Relaxed structures: amorphous Si57Al23Ge20 oxide

A learned potential made each cell by melting and quenching, and DFT then relaxed it at 0 K.

A cell of the glass, with its volume free (Al8Ge7O66Si20), relaxed in r2SCAN+rVV10:
101
Lattice="11.5109 0 0 0 11.5109 0 0 0 11.5109" pbc="T T T"
O 0.519 2.713 0.041
Si 11.424 1.208 0.184
O 5.182 10.844 0.26
O 7.43 0.737 0.516
O 1.897 9.416 0.496
Al 11.412 5.699 0.581
O 3.142 7.133 0.622
O 1.547 4.982 0.783
Al 3.382 5.473 0.817
O 2.924 2.688 1.1
O 7.709 3.686 1.072
Si 1.459 3.347 1.186
Ge 7.175 2.115 1.53
O 10.367 4.619 1.477
Ge 9.137 7.676 1.501
Si 2.675 8.384 1.472
O 11.001 7.198 1.566
O 11.148 0.874 1.729
O 5.452 2.253 1.729
Si 4.644 10.598 1.758
Al 8.667 4.747 1.999
O 3.984 9.137 2.033
O 3.569 0.193 2.143
Si 4.138 3.044 2.134
O 4.142 4.656 2.158
O 8.279 6.403 2.257
O 8.988 9.169 2.37
O 0.897 3.261 2.663
O 1.718 7.839 2.703
O 5.923 10.604 2.809
O 7.908 1.626 3.054
Si 0.283 7.196 3.108
Al 10.979 4.107 3.204
Si 11.446 0.706 3.299
O 9.122 4.06 3.619
O 0.163 5.691 3.626
Al 3.122 0.706 3.711
O 3.78 2.467 3.684
O 1.423 0.582 3.84
O 10.536 10.981 3.785
Ge 9.793 9.451 3.914
O 10.753 2.053 4.029
O 10.987 8.192 4.083
Ge 7.933 2.839 4.315
Si 5.719 10.576 4.395
O 6.373 3.483 4.584
O 4.169 11.156 4.755
Al 4.711 3.228 5.055
O 6.169 9.188 5.128
O 6.454 0.224 5.303
O 8.786 9.414 5.312
Si 10.329 1.949 5.604
O 8.72 2.131 5.715
O 4.195 4.67 5.881
O 10.89 0.564 6.162
Si 7.455 9.024 6.154
O 4.366 2.034 6.283
O 11.001 3.249 6.297
Ge 5.067 0.469 6.418
O 8.838 5.101 6.621
O 7.552 7.508 6.719
O 1.859 0.045 7.148
Si 4.801 5.022 7.295
O 6.37 5.24 7.305
Ge 10.104 4.226 7.44
Si 7.763 6.057 7.429
O 7.289 10.088 7.378
O 4.286 10.761 7.449
Si 0.272 11.461 7.355
O 11.446 9.888 7.512
O 6.149 1.035 7.873
O 11.272 5.418 7.872
O 4.016 6.106 8.241
Si 3.006 11.343 8.299
Si 7.275 11.375 8.347
O 8.719 0.578 8.352
O 4.409 3.797 8.508
O 11.445 0.89 8.637
O 0.977 7.584 8.658
O 9.927 8.14 8.699
Si 11.366 8.806 8.708
O 9.66 3.217 8.815
O 3.39 1.249 8.914
Al 4.896 2.051 8.911
O 8.235 6.071 8.965
Si 0.616 6.058 9.052
Ge 9.912 1.516 9.184
Si 3.523 5.033 9.38
O 1.895 5.125 9.388
O 2.513 10.32 9.475
O 6.854 10.914 9.824
Al 9.353 7.021 9.853
O 0.101 9.549 10.13
O 5.66 1.707 10.412
O 11.058 6.106 10.384
Si 1.445 10.246 10.707
O 4.068 4.915 10.843
O 10.01 1.222 10.893
Si 6.225 0.321 11.013
O 1.053 0.218 11.173
O 8.864 7.695 11.339

A cell of the glass, with its volume free (Al8Ge7O66Si20), relaxed in r2SCAN+rVV10:
101
Lattice="11.1736 0 0 0 11.1736 0 0 0 11.1736" pbc="T T T"
Al 4.173 6.704 0.02
Si 10.004 7.921 0.088
O 5.859 6.983 0.409
O 3.969 0.156 0.52
O 4.166 4.915 0.518
O 8.772 7.004 0.493
O 6.263 3.277 0.613
Al 2.418 4.556 0.654
Si 0.512 2.164 0.877
O 10.204 9.084 1.224
O 3.722 2.647 1.285
Si 4.919 3.724 1.344
Si 7.695 3.757 1.254
Ge 7.263 6.85 1.318
O 1.648 1.145 1.435
O 3.269 7.347 1.416
O 6.683 10.706 1.467
Si 3.278 1.092 1.583
O 7.548 5.235 1.921
O 10.957 2.914 2.061
O 2.053 4.514 2.333
O 8.16 2.702 2.352
O 7.204 8.155 2.527
Si 7.02 9.732 2.716
Si 10.254 9.478 2.775
O 5.278 4.124 2.85
O 3.891 0.703 3.013
Si 3.246 7.406 2.984
Al 9.635 2.965 3.201
O 0.062 10.647 3.202
O 8.67 10.098 3.272
O 2.571 8.789 3.585
O 4.572 6.789 3.693
O 10.733 8.174 3.663
O 1.906 6.509 3.783
O 5.875 10.154 3.778
Si 1.992 4.788 3.896
O 9.451 4.434 4.141
Si 4.861 0.216 4.19
O 9.869 1.521 4.203
Ge 4.905 5.116 4.209
Ge 1.154 8.098 4.401
Al 0.193 0.577 4.563
Al 8.949 0.094 4.689
O 5.766 1.478 4.725
O 3.349 4.53 4.739
O 1.706 1.266 4.846
O 0.856 4.141 4.797
O 6.153 4.886 5.361
O 3.883 10.988 5.412
Ge 10.493 4.669 5.471
O 7.605 11.141 5.684
O 10.295 10.799 5.75
Si 2.727 0.804 6.009
Si 6.724 1.286 6.032
O 10.867 6.236 6.095
O 1.264 8.239 6.106
O 7.764 2.506 6.223
O 3.399 2.081 6.727
O 10.046 3.699 6.847
Si 6.12 4.94 7.003
Si 0.112 7.479 7.047
O 1.829 11.134 7.044
O 10.017 8.424 7.174
O 5.485 6.371 7.325
O 5.99 0.917 7.399
Si 8.555 3.34 7.377
Al 9.881 10.132 7.378
O 5.204 3.755 7.595
O 7.634 4.674 7.572
O 5.421 9.218 7.738
Si 3.917 2.893 8.029
Al 6.353 10.595 8.143
O 8.151 10.06 8.235
O 0.859 7.106 8.446
Si 1.201 0.301 8.512
O 0.832 1.931 8.54
O 2.738 3.982 8.457
Ge 5.531 7.663 8.494
O 10.933 10.782 8.567
O 8.811 2.399 8.675
O 7.276 7.562 8.942
Ge 1.275 3.435 9.212
O 4.132 1.982 9.321
O 0.171 4.788 9.331
Si 8.195 8.803 9.353
O 4.245 7.402 9.603
O 2.343 11.076 9.558
Si 0.855 6.227 9.809
O 9.716 8.519 9.785
O 5.747 10.964 9.87
Al 3.957 0.402 9.998
Ge 9.05 2.174 10.385
O 2.23 5.818 10.582
O 7.583 9.446 10.712
O 7.923 0.932 10.822
O 10.619 1.588 10.952
O 0.105 6.977 11.038
Si 6.928 10.876 11.047
O 1.444 3.236 11.072
O 8.72 3.712 11.144

A cell of the glass, with its volume free (Al8Ge7O66Si20), relaxed in r2SCAN+rVV10:
101
Lattice="11.5316 0 0 0 11.5316 0 0 0 11.5316" pbc="T T T"
O 8.064 3.968 0.154
O 0.752 4.017 0.269
Ge 6.409 4.62 0.444
O 8.481 10.645 0.436
O 5.978 10.695 0.366
Si 1.888 7.788 0.589
O 1.994 11.396 0.586
Si 0.116 5.364 0.878
O 10.82 9.991 1.071
O 1.272 6.463 1.308
Al 5.639 9.7 1.707
O 1.926 9.009 1.757
O 5.41 7.983 1.862
Al 2.752 10.713 1.935
O 6.199 4.542 2.145
O 10.81 4.918 2.183
Al 0.395 9.842 2.261
O 4.361 10.721 2.522
O 1.454 11.132 3.095
O 10.203 7.159 3.43
Si 5.814 7.845 3.434
Al 7.113 4.985 3.528
O 6.3 9.496 3.512
Si 10.297 5.565 3.554
O 6.835 6.671 3.818
O 11.24 9.75 3.921
O 8.887 4.8 3.98
Al 5.341 10.906 4.09
O 6.178 0.897 4.195
O 4.514 7.676 4.396
O 6.979 3.493 4.622
Al 10.23 8.429 4.584
Si 0.766 10.891 4.579
O 11.29 5.184 4.79
O 2.11 6.837 4.915
O 8.734 9.115 5.01
Si 6.09 2.175 5.141
O 0.153 0.656 5.225
Al 8.669 3.629 5.435
O 4.292 10.617 5.38
O 9.679 2.249 5.55
O 1.717 10.039 5.503
Si 3.549 7.209 5.597
O 4.55 2.48 5.674
Ge 0.686 6.295 5.754
O 11.251 7.81 5.995
Si 10.956 1.655 6.323
Si 3.137 10.022 6.294
O 4.066 5.916 6.41
O 3.374 8.45 6.633
Si 8.394 9.021 6.567
O 6.645 2.132 6.716
O 0.494 2.826 6.74
O 8.737 4.486 6.9
O 8.163 7.431 6.918
O 7.076 9.838 7.049
O 1.117 5.519 7.224
Si 5.095 2.448 7.259
O 9.645 9.523 7.429
O 2.924 10.985 7.563
O 10.643 0.809 7.667
Al 11.091 8.627 7.666
Si 4.721 5.461 7.82
O 6.256 5.893 7.784
O 4.711 3.844 7.954
Ge 0.532 4.048 7.994
O 4.695 1.239 8.224
Si 7.466 6.838 8.253
O 0.577 9.877 8.305
Si 8.966 4.42 8.486
Si 6.604 9.67 8.601
O 5.048 10.05 8.602
Si 4.077 11.332 8.63
O 11.058 7.236 8.69
O 10.544 4.17 8.83
Ge 11.437 11.358 8.888
O 3.962 6.21 9.046
O 1.836 3.809 9.121
O 8.469 5.871 9.094
O 6.873 8.128 9.068
O 8.115 3.195 9.162
O 7.339 10.698 9.59
O 1.111 0.838 9.686
O 3.543 11.438 10.124
O 10.311 11.14 10.201
Ge 10.902 7.485 10.373
Si 7.437 2.875 10.597
O 9.618 8.612 10.715
Si 2.294 0.688 10.779
O 5.864 3.379 10.795
Ge 2.168 3.719 10.829
Ge 4.176 6.234 10.78
O 7.473 1.324 11
O 0.873 8.237 10.957
Si 7.263 11.259 11.107
O 2.778 2.166 11.227
O 5.856 6.136 11.256
O 10.662 6.055 11.332
Si 9.856 10.097 11.339
O 3.366 4.833 11.428
O 3.371 7.622 11.499

A cell of the glass, with its volume free (Al8Ge7O66Si20), relaxed in r2SCAN+rVV10:
101
Lattice="11.0078 0 0 0 11.0078 0 0 0 11.0078" pbc="T T T"
Al 8.287 3.303 0.026
Si 7.679 0.006 0.115
Al 10.971 3.082 0.189
Ge 1.655 7.07 0.237
Si 9.59 5.92 0.324
O 1.887 8.802 0.358
O 7.832 1.573 0.708
O 9.759 4.306 0.704
O 5.326 6.194 0.799
O 8.206 6.432 0.838
Si 3.646 2.022 0.996
O 5.191 1.747 1.172
O 7.1 3.91 1.233
O 10.954 6.728 1.194
O 6.999 9.977 1.21
O 0.21 2.02 1.504
O 2.573 6.314 1.541
O 3.1 3.47 1.551
Al 6.822 5.665 1.555
O 2.625 0.944 1.709
Al 6.663 2.307 1.921
Ge 3.399 4.958 2.347
Si 1.193 1.243 2.477
Si 6.482 10.002 2.735
Si 10.87 7.12 2.853
O 5.002 4.822 2.991
O 6.825 0.546 3.106
O 9.33 7.415 3.099
O 0.563 10.924 3.139
O 6.947 6.312 3.18
O 4.884 9.754 3.179
O 0.752 8.389 3.286
O 7.027 2.818 3.601
O 4.601 1.967 3.712
O 0.293 5.847 3.737
O 7.247 8.988 3.703
O 1.582 2.178 3.803
O 2.619 4.696 3.897
Si 5.835 5.688 4.134
Si 8.622 8.35 4.218
Si 0.257 9.713 4.167
O 9.665 9.582 4.419
Ge 6.131 1.464 4.494
Ge 3.101 1.889 4.553
Si 4.392 10.159 4.67
Si 1.476 5.412 4.754
O 4.781 6.777 4.76
O 3.049 0.096 4.897
O 9.348 2.69 4.893
Al 7.798 3.665 4.964
O 6.498 4.81 5.274
O 5.576 10.979 5.41
O 2.178 6.704 5.467
O 8.388 7.516 5.579
O 3.655 8.965 5.607
O 0.931 9.751 5.624
O 0.881 4.336 5.81
O 9.075 4.928 5.779
Si 3.659 7.272 5.759
O 6.794 2.245 5.992
O 3.571 2.708 6.002
Ge 10.322 3.611 5.97
Si 8.94 6.384 6.595
Al 2.302 10.126 6.569
O 10.383 6.735 7.187
O 3.973 7.099 7.324
O 2.52 0.552 7.548
Ge 3.386 2.029 7.591
Si 6.479 2.358 7.6
O 10.299 2.934 7.58
O 7.813 6.048 7.679
O 6.103 3.887 7.868
O 5.131 1.444 8.083
O 5.065 9.399 8.182
O 7.86 1.919 8.275
O 2.719 3.441 8.302
O 2.477 9.09 8.293
O 9.942 0.393 8.373
Si 3.971 8.265 8.447
Si 9.468 1.925 8.53
Si 6.969 5.072 8.632
Al 10.844 7.182 8.81
O 10.56 8.876 9.073
O 5.884 6.071 9.238
Al 5.165 10.826 9.176
O 1.391 6.727 9.588
Si 10.324 10.358 9.575
O 7.832 4.265 9.684
O 9.859 6.22 9.828
O 6.692 0.03 9.878
Si 2.711 3.711 9.91
O 3.992 7.59 9.928
Ge 2.212 9.932 10.034
O 9.716 2.417 10.08
O 0.791 10.938 10.087
O 3.658 4.98 10.202
O 3.748 10.686 10.201
Si 4.738 6.178 10.339
O 3.331 2.279 10.413
O 1.233 3.931 10.455
O 9.174 10.496 10.73

A cell of the glass, with its volume free (Al8Ge7O66Si20), relaxed in r2SCAN+rVV10:
101
Lattice="11.6123 0 0 0 11.6123 0 0 0 11.6123" pbc="T T T"
O 9.92 9.679 0.078
Si 8.652 2.114 0.185
O 10.272 2.056 0.223
O 3.076 0.154 0.297
Si 0.117 1.369 0.406
O 7.144 9.498 0.405
Si 11.42 9.92 0.482
O 11.593 11.452 0.987
Si 2.283 3.323 1.166
O 1.031 2.289 1.369
O 4.9 10.324 1.472
O 8.143 2.602 1.628
Si 3.448 10.966 1.637
O 3.67 2.723 1.658
O 11.568 8.697 1.672
Si 6.453 9.994 1.749
O 1.951 4.682 1.94
O 2.392 9.775 1.95
O 7.239 11.367 2.19
Ge 1.474 8.581 2.731
O 2.345 7.109 2.797
O 3.38 0.324 2.942
O 6.567 8.974 3.024
Al 4.138 2 3.127
Si 1.521 5.703 3.067
O 11.591 6.051 3.061
Si 8.392 2.999 3.203
Ge 10.305 8.371 3.196
O 9.631 3.962 3.433
O 5.733 1.469 3.481
O 9.306 7.039 3.475
O 9.788 9.981 3.548
Si 7.037 0.544 3.613
O 7.094 3.824 3.773
O 0.743 11.588 3.815
O 8.318 1.516 3.932
Al 10.194 5.522 4.016
O 4.477 3.702 4.139
O 0.336 8.751 4.097
O 2.61 2.186 4.31
Al 2.252 0.451 4.376
O 1.953 5.094 4.517
Si 6.183 9.493 4.513
Al 11.228 10.526 4.45
O 4.556 9.617 4.559
O 6.846 10.977 4.738
Si 5.952 3.721 4.87
Ge 2.893 3.752 5.017
O 5.904 5.1 5.719
O 10.558 5.568 5.684
O 6.58 8.49 5.732
O 3.065 11.4 5.758
O 2.444 8.87 5.938
Si 3.669 9.93 5.898
O 5.929 2.481 5.956
O 11.225 10.552 6.141
O 2.896 3.777 6.726
O 8.374 3.07 7.024
O 2.819 6.41 7.016
O 0.11 7.988 7.015
O 11.014 3.122 7.14
Al 11.096 4.88 7.119
Ge 1.856 7.84 7.217
Si 5.857 8.47 7.203
O 4.649 9.557 7.169
Ge 6.306 5.573 7.318
Si 11.017 9.458 7.26
O 7.936 6.141 7.437
O 9.409 9.253 7.352
Ge 6.793 2.482 7.454
O 5.332 6.976 7.631
Si 2.445 4.999 7.751
Si 9.693 2.979 7.983
O 0.896 5.186 8.052
O 6.215 4.013 8.333
O 6.937 8.869 8.319
O 6.833 1.094 8.462
O 9.76 4.765 8.576
Si 8.502 8.959 8.63
O 11.598 10.02 8.678
O 9.555 1.69 8.919
Si 8.644 6.01 8.914
O 2.121 8.438 8.855
O 3.37 4.647 9.017
O 9.1 7.561 9.278
O 2.434 10.971 9.308
Al 8.265 0.619 9.357
Si 1.377 9.744 9.468
O 8.499 10.387 9.528
O 3.549 1.987 9.688
O 7.567 5.589 10.013
Si 3.652 3.566 10.197
Al 6.678 4.121 10.207
Ge 2.522 0.743 10.351
O 0.856 1.261 10.567
O 7.898 2.986 10.678
O 5.102 3.875 10.803
O 0.955 9.536 11.026
O 8.256 0.572 11.201
O 2.417 3.731 11.225
Al 8.428 10.39 11.347

A cell of the glass, with its volume free (Al8Ge7O66Si20), relaxed in r2SCAN+rVV10:
101
Lattice="11.4744 0 0 0 11.4744 0 0 0 11.4744" pbc="T T T"
Si 1.6 7.17 0.238
O 3.133 7.557 0.152
Si 7.319 -0.001 0.27
O 8.95 5.211 0.558
O 8.862 2.705 0.702
O 5.77 11.267 0.704
Si 3.946 2.477 0.802
O 2.662 3.482 0.816
O 6.298 5.616 0.798
Ge 11.01 9.569 0.772
Si 4.182 11.066 0.797
Si 7.801 6.287 0.944
O 10.937 11.329 1.058
O 3.472 0.976 1.232
O 1.38 5.859 1.159
O 1.009 8.55 1.164
O 8.216 0.165 1.599
Si 9.373 3.988 1.555
O 5.126 3.115 1.729
O 3.631 9.871 1.662
Si 2.315 4.715 1.824
O 10.902 3.919 1.941
O 9.738 9.431 1.994
Ge 5.339 4.83 2.061
Si 9.65 11.119 2.136
O 3.719 5.443 2.224
O 7.955 6.675 2.523
Al 2.302 9.194 2.531
O 8.453 4.154 2.902
O 1.725 4.126 3.249
O 1.295 10.32 3.354
O 9.836 0.28 3.577
Al 11.351 4.008 3.624
O 6.108 5.097 3.593
Si 7.705 5.432 3.566
O 2.861 8.045 3.674
O 3.015 0.534 4.4
O 10.438 2.765 4.409
O 11.2 5.51 4.402
Si 1.628 11.203 4.663
Si 10.444 1.23 4.763
O 3.929 3.047 4.754
Al 2.692 4.266 4.792
O 0.52 0.845 4.954
O 8.163 5.767 5.036
Si 2.705 7.452 5.136
O 3.023 5.901 5.23
Si 3.922 1.543 5.278
O 5.285 0.737 5.64
O 1.086 7.701 5.6
Al 11.369 6.38 5.799
O 1.47 3.707 5.912
O 10.388 9.762 5.941
O 1.693 10.296 6.02
O 9.644 0.815 6.147
O 3.579 8.279 6.291
Si 8.408 6.486 6.441
Al 0.454 9.156 6.366
O 7.409 7.793 6.474
O 9.94 6.982 6.56
O 3.29 1.477 6.859
Si 9.643 10.841 6.859
O 10.558 3.914 7.175
Si 0.68 4.144 7.221
O 5.646 9.71 7.237
O 8.109 10.363 7.155
Al 5.029 0.199 7.255
O 0.766 5.816 7.391
Si 7.205 9.067 7.431
O 8.103 5.362 7.597
Si 4.137 9.018 7.578
O 3.601 10.591 8.008
O 0.193 8.529 8.125
Ge 2.846 2.484 8.238
O 10.449 10.84 8.324
Ge 9.47 4.595 8.411
O 1.397 3.403 8.478
O 4.242 3.497 8.522
O 5.679 1.069 8.568
Al 0.121 6.784 8.806
O 3.99 8.231 8.937
O 7.336 8.461 8.905
Si 11.355 9.802 9.164
O 10.238 5.859 9.294
O 2.608 1.174 9.4
Ge 5.47 2.575 9.419
O 9.314 3.132 9.367
Si 2.78 11.079 9.396
O 1.361 10.361 9.514
O 6.756 3.649 9.918
O 0.952 7.095 10.278
O 10.691 9.277 10.541
Ge 8.148 2.772 10.599
Al 4.097 8.544 10.645
Ge 7.239 8.685 10.623
O 7.413 1.191 10.659
O 3.676 10.486 10.676
O 4.57 2.187 10.842
O 7.944 10.222 10.936
O 5.665 8.595 11.25
O 8.166 7.478 11.412
